Relaxed surfaces of Cd2Sb2O7 (Fd-3m)

Miller indices refer to the conventional cell with roughly a = 10.3 Å. A slab's termination, or an adsorbate's site, needn't be the most stable one. Unless it was free, the lattice is the bulk crystal's, which may come from another functional.

A (111) slab (16 Cd, 56 O and 16 Sb atoms), relaxed in r2SCAN with the first 38 atoms held:
88
Lattice="7.2822 0 0 0 12.6132 0 0 0 26.2718" pbc="T T F"
Sb 0 2.102 11.216
Sb 3.641 2.102 11.216
Cd 1.821 5.255 11.216
Sb 5.462 5.255 11.216
Sb 0 8.409 11.216
Sb 3.641 8.409 11.216
Sb 1.821 11.562 11.216
Cd 5.462 11.562 11.216
O 5.462 1.489 11.649
O 4.02 3.985 11.649
O 6.903 3.985 11.649
O 1.821 7.796 11.649
O 0.379 10.292 11.649
O 3.262 10.292 11.649
O 0.379 1.883 13.136
O 3.262 1.883 13.136
O 5.462 5.693 13.136
O 4.02 8.19 13.136
O 6.903 8.19 13.136
O 1.821 12 13.136
O 1.821 5.255 13.446
O 5.462 11.562 13.446
Sb 1.821 1.051 14.189
Cd 5.462 1.051 14.189
Cd 0 4.204 14.189
Cd 3.641 4.204 14.189
Cd 1.821 7.358 14.189
Sb 5.462 7.358 14.189
Cd 0 10.511 14.189
Cd 3.641 10.511 14.189
O 5.462 3.153 14.932
O 1.821 9.46 14.932
O 0.379 0.219 15.242
O 3.262 0.219 15.242
O 1.821 2.715 15.242
O 4.02 6.526 15.242
O 6.903 6.526 15.242
O 5.462 9.022 15.242
O 1.713 7.765 7.203
O 3.199 10.366 7.206
O 3.684 4.155 7.358
O 1.771 1.057 7.719
O 5.387 7.413 7.709
Cd 3.506 6.308 8.038
Sb 5.259 3.294 8.148
Sb 1.952 9.35 8.217
Cd 5.284 9.474 8.229
Cd 3.453 12.43 8.234
Cd 1.86 3.135 8.333
Cd 7.27 6.554 8.261
Cd 0.011 0.128 8.431
O 5.487 11.602 8.85
O 1.648 5.264 8.965
O 4.037 2.241 9.289
O 6.893 2.326 9.296
O 5.526 4.86 9.293
O 3.314 8.587 9.334
O 0.347 8.745 9.281
O 1.719 11.074 9.291
O 0.355 0.196 10.835
O 3.271 0.193 10.789
O 1.832 2.723 10.811
O 4 6.513 10.838
O 6.909 6.543 10.807
O 5.459 9.064 10.828
O 0.215 4.334 16.362
O 5.439 0.701 16.533
O 3.313 4.414 16.74
O 1.868 6.985 16.835
O 3.92 10.649 16.781
O 6.913 10.723 16.926
Cd 5.388 3.103 17.044
Sb 3.713 6.294 17.139
Cd 1.755 9.504 17.062
Sb 3.659 0.053 17.195
Sb 7.235 0.104 17.214
Sb 1.706 3.291 17.181
Sb 0.09 6.118 17.198
Sb 5.462 9.399 17.152
O 0.294 2.007 17.706
O 3.228 1.983 17.691
O 5.49 5.588 17.74
O 6.944 8.115 17.674
O 1.8 12.044 17.693
O 4.04 8.147 17.782
O 1.282 4.884 18.464
O 4.912 11.972 18.759
O 6.13 0.063 18.956

A (110) slab (12 Cd, 42 O and 12 Sb atoms), relaxed in r2SCAN:
66
Lattice="7.2822 0 0 0 10.2986 0 0 0 26.0618" pbc="T T F"
O 0.281 6.75 6.999
O 3.361 6.75 6.999
Cd 5.462 7.414 7.572
Sb 1.821 7.69 7.607
O 0.436 9.203 7.852
O 3.206 9.203 7.852
O 5.462 9.822 8.997
O 1.821 0.822 9.428
O 5.462 3.329 9.362
Cd 3.701 4.964 9.375
Cd 7.223 4.964 9.375
O 1.821 7.01 9.412
Sb 0.065 10.226 9.427
Sb 3.576 10.226 9.427
O 1.821 4.01 9.546
O 5.462 6.343 9.465
O 4.027 1.241 10.772
O 6.896 1.241 10.772
O 0.342 8.942 10.83
O 3.299 8.942 10.83
Sb 5.462 2.602 11.123
Cd 1.821 2.611 11.197
Sb 1.821 7.652 11.239
Cd 5.462 7.583 11.296
O 3.99 3.806 11.62
O 6.934 3.806 11.62
O 0.358 6.421 11.619
O 3.283 6.421 11.619
Cd 3.675 0.05 13.031
Cd 7.248 0.05 13.031
O 1.821 1.273 13.031
O 5.462 1.81 13.031
O 1.821 4.389 13.031
Sb 0.009 5.094 13.031
Sb 3.633 5.094 13.031
O 5.462 5.844 13.031
O 1.821 8.476 13.031
O 5.462 8.988 13.031
O 3.99 3.806 14.442
O 6.934 3.806 14.442
O 0.358 6.421 14.443
O 3.283 6.421 14.443
Cd 5.462 7.583 14.766
Sb 1.821 7.652 14.823
Cd 1.821 2.611 14.865
Sb 5.462 2.602 14.939
O 0.342 8.942 15.232
O 3.299 8.942 15.232
O 4.027 1.241 15.29
O 6.896 1.241 15.29
O 1.821 4.01 16.516
O 1.821 0.822 16.634
O 5.462 6.343 16.597
O 1.821 7.01 16.65
Sb 0.065 10.226 16.635
Sb 3.576 10.226 16.635
O 5.462 3.329 16.7
Cd 3.701 4.964 16.687
Cd 7.223 4.964 16.687
O 5.462 9.822 17.065
O 0.436 9.203 18.21
O 3.206 9.203 18.21
Cd 5.462 7.414 18.49
Sb 1.821 7.69 18.455
O 0.281 6.75 19.063
O 3.361 6.75 19.063

A (111) slab (8 Cd, 28 O and 8 Sb atoms), relaxed in r2SCAN with the first 18 atoms held:
44
Lattice="7.2822 0 0 -3.6411 6.3066 0 0 0 24.7854" pbc="T T F"
Cd 0 0 10.597
Cd 3.641 0 10.597
Cd -1.821 3.153 10.597
Sb 1.821 3.153 10.597
O -1.821 5.255 11.34
O 0.379 2.321 11.649
O 3.262 2.321 11.649
O 1.821 4.818 11.649
O 4.02 0.219 13.136
O 6.903 0.219 13.136
O 5.462 2.715 13.136
Sb 0 2.102 13.57
Sb 3.641 2.102 13.57
Cd -1.821 5.255 13.57
Sb 1.821 5.255 13.57
O 1.821 1.489 14.003
O 0.379 3.985 14.003
O 3.262 3.985 14.003
O 2.975 2.487 6.924
O 0.317 1.863 6.969
O 2.187 5.1 6.969
Sb 0.152 4.117 7.227
O -1.858 3.358 7.543
O -0.196 6.236 7.543
Cd 5.586 0.98 7.687
Sb 1.894 1.054 7.681
Sb 3.675 4.139 7.681
O -2.836 5.842 8.212
O 0.506 3.913 9.225
O 1.933 1.47 9.548
O 3.335 3.898 9.548
O 5.468 1.047 9.857
O -0.385 1.88 15.441
O 4.025 1.881 15.442
O 1.821 5.7 15.441
O -1.821 5.256 15.841
Sb 5.461 1.051 16.612
Cd 1.82 1.016 16.68
Cd -0.031 4.222 16.683
Cd 3.671 4.222 16.68
O 1.82 3.154 17.086
O 3.92 0.161 17.481
O 7.003 0.161 17.481
O 5.462 2.831 17.481

A (331) slab (20 Cd, 70 O and 20 Sb atoms), relaxed in r2SCAN with the first 44 atoms held:
110
Lattice="7.2822 0 0 3.6411 15.8712 0 0 0 26.0703" pbc="T T F"
O 1.821 1.566 10.857
Sb 3.641 0.835 11.029
Sb 7.282 0.835 11.029
Cd 5.462 8.771 11.029
Sb 9.103 8.771 11.029
O 5.462 0.104 11.202
O 3.262 7.605 11.694
O 7.661 7.605 11.694
O 5.462 13.47 11.792
O 9.103 12.948 11.915
O 4.02 2.419 12.137
O 6.903 2.419 12.137
Cd 1.821 3.759 12.211
Sb 5.462 3.759 12.211
Cd 3.641 11.695 12.211
Cd 7.282 11.695 12.211
O 4.02 5.099 12.284
O 6.903 5.099 12.284
O 5.462 10.442 12.506
O 9.103 9.92 12.629
O 4.02 15.784 12.728
O 6.903 15.784 12.728
O 5.462 7.414 13.22
Sb 3.641 6.683 13.392
Sb 7.282 6.683 13.392
Sb 5.462 14.618 13.392
Cd 9.103 14.618 13.392
O 1.821 5.952 13.564
O 4.02 13.452 14.056
O 6.903 13.452 14.056
O 5.462 3.446 14.155
O 1.821 2.924 14.278
O 3.262 8.266 14.5
O 7.661 8.266 14.5
Cd 3.641 1.671 14.573
Cd 7.282 1.671 14.573
Cd 5.462 9.606 14.573
Sb 9.103 9.606 14.573
O 3.262 10.946 14.647
O 7.661 10.946 14.647
O 5.462 0.418 14.869
O 5.462 15.767 14.992
O 4.02 5.76 15.09
O 6.903 5.76 15.09
O 3.334 6.943 7.078
O 7.589 6.943 7.078
O 1.821 1.141 7.374
Cd 5.462 7.505 7.43
O 3.196 9.539 7.37
O 7.727 9.539 7.37
Sb 9.103 8.023 7.471
Cd 3.768 15.767 7.667
Cd 7.156 15.767 7.667
O 5.462 14.075 7.907
O 9.103 14.963 7.886
O 3.977 3.984 7.963
O 6.946 3.984 7.963
O 5.462 10.416 8.349
Cd 1.821 3.038 8.477
O 9.103 11.765 8.481
Sb 5.462 3.056 8.727
Sb 3.577 10.878 8.677
Sb 7.346 10.878 8.677
O 4.087 1.709 9.313
O 6.837 1.709 9.313
O 1.821 7.685 9.39
O 5.462 7.089 9.572
Cd 3.645 5.764 9.688
Cd 7.278 5.764 9.688
O 4.011 12.419 9.748
O 6.913 12.419 9.748
Sb 5.462 13.795 9.796
Cd 9.103 13.891 9.862
O 3.989 15.079 9.996
O 6.935 15.079 9.996
O 1.821 4.61 10.09
O 5.462 4.157 10.31
O 3.296 9.903 10.316
O 7.627 9.903 10.316
O 9.103 13.289 15.589
Cd 1.821 4.621 15.718
Sb 3.645 12.521 15.821
Sb 7.278 12.521 15.821
Sb 5.462 4.65 15.86
O 5.462 11.783 15.992
O 9.103 9.176 16.459
O 4.007 3.459 16.564
O 6.917 3.459 16.564
O 5.462 8.633 16.553
Cd 9.103 15.301 16.723
O 3.467 0.868 16.767
O 7.457 0.868 16.767
O 4.011 14.155 16.943
O 6.913 14.155 16.943
Sb 5.462 15.501 16.946
Cd 3.69 7.39 16.994
Cd 7.233 7.39 16.994
O 1.821 6.324 17.056
O 5.462 5.836 17.385
O 3.209 11.591 17.474
O 7.715 11.591 17.474
Sb 9.103 10.242 18.05
Sb 3.556 2.286 18.081
Sb 7.367 2.286 18.081
Cd 5.462 10.109 18.131
O 1.821 3.268 18.18
O 1.821 0.643 18.671
O 5.462 1.992 18.737
O 3.358 9.348 18.797
O 7.565 9.348 18.797

A (211) slab (20 Cd, 70 O and 20 Sb atoms), relaxed in r2SCAN with the first 40 atoms held:
110
Lattice="7.2822 0 0 0 17.8377 0 0 0 24.891" pbc="T T F"
O 4.02 8.485 10.562
O 6.903 8.485 10.562
O 4.02 12.945 10.562
O 6.903 12.945 10.562
O 1.821 1.053 10.957
O 1.821 14.431 10.957
O 5.462 0.743 11.394
Sb 1.821 2.973 11.394
Cd 5.462 2.973 11.394
O 5.462 5.203 11.394
Cd 1.821 11.892 11.394
Sb 5.462 11.892 11.394
O 1.821 4.893 11.832
O 1.821 9.352 11.832
O 4.02 10.839 12.227
O 6.903 10.839 12.227
O 4.02 15.298 12.227
O 6.903 15.298 12.227
Cd 0 0 12.445
Cd 3.641 0 12.445
Sb 0 8.919 12.445
Sb 3.641 8.919 12.445
O 0.379 2.539 12.664
O 3.262 2.539 12.664
O 0.379 6.999 12.664
O 3.262 6.999 12.664
O 5.462 8.485 13.059
O 5.462 12.945 13.059
Sb 1.821 5.946 13.497
Cd 5.462 5.946 13.497
O 1.821 12.635 13.497
Cd 1.821 14.865 13.497
Sb 5.462 14.865 13.497
O 1.821 17.095 13.497
O 5.462 3.407 13.934
O 5.462 16.785 13.934
O 0.379 4.893 14.329
O 3.262 4.893 14.329
O 0.379 9.352 14.329
O 3.262 9.352 14.329
Sb 5.462 5.913 7.093
O 5.462 12.266 7.248
O 1.821 3.108 7.438
O 4.007 4.635 7.46
O 6.917 4.635 7.46
Cd 5.462 14.322 7.691
O 1.821 16.631 7.708
O 3.949 9.282 8.045
O 6.974 9.282 8.045
Sb 0.078 2.955 8.275
Sb 3.563 2.955 8.275
Cd 3.709 11.641 8.329
Cd 7.214 11.641 8.329
O 0.231 14.379 8.408
O 3.41 14.379 8.408
O 0.259 1.037 8.469
O 3.382 1.037 8.469
O 5.462 2.504 8.51
O 5.462 6.816 8.829
Cd 1.821 8.878 9.162
Sb 5.462 8.895 9.197
O 1.821 11.126 9.237
Sb 1.821 17.767 9.211
Cd 5.462 17.819 9.422
O 1.821 6.733 9.483
O 5.462 10.82 9.77
O 5.462 15.479 9.787
O 0.376 3.49 10.089
O 3.265 3.49 10.089
O 0.372 16.823 10.183
O 3.27 16.823 10.183
Sb 0.025 14.867 10.283
Sb 3.616 14.867 10.283
Cd 3.646 6.082 10.444
Cd 7.278 6.082 10.444
Sb 0.006 2.988 14.591
Sb 3.635 2.988 14.591
Cd 0.115 11.734 14.605
Cd 3.526 11.734 14.605
O 4.037 1.069 14.777
O 6.887 1.069 14.777
O 4.015 14.421 14.811
O 6.909 14.421 14.811
O 1.821 2.426 15.128
O 1.821 7.039 15.09
Cd 1.821 0.047 15.482
O 5.462 11.127 15.575
Sb 5.462 0.011 15.655
O 5.462 6.615 15.669
Cd 5.462 8.904 15.672
Sb 1.821 8.994 15.724
O 1.821 10.914 15.98
O 3.868 16.863 16.357
O 7.056 16.863 16.357
O 4.031 3.498 16.453
O 6.893 3.498 16.453
Cd 0.111 6.215 16.545
Cd 3.531 6.215 16.545
O 1.821 15.416 16.485
Sb 3.702 14.926 16.658
Sb 7.221 14.926 16.658
O 0.275 8.464 16.823
O 3.366 8.464 16.823
O 5.462 1.071 17.285
Cd 5.462 12.31 17.356
O 0.154 13.207 17.375
O 3.488 13.207 17.375
O 5.462 15.044 17.505
O 1.821 5.637 17.581
Sb 5.462 2.964 17.665
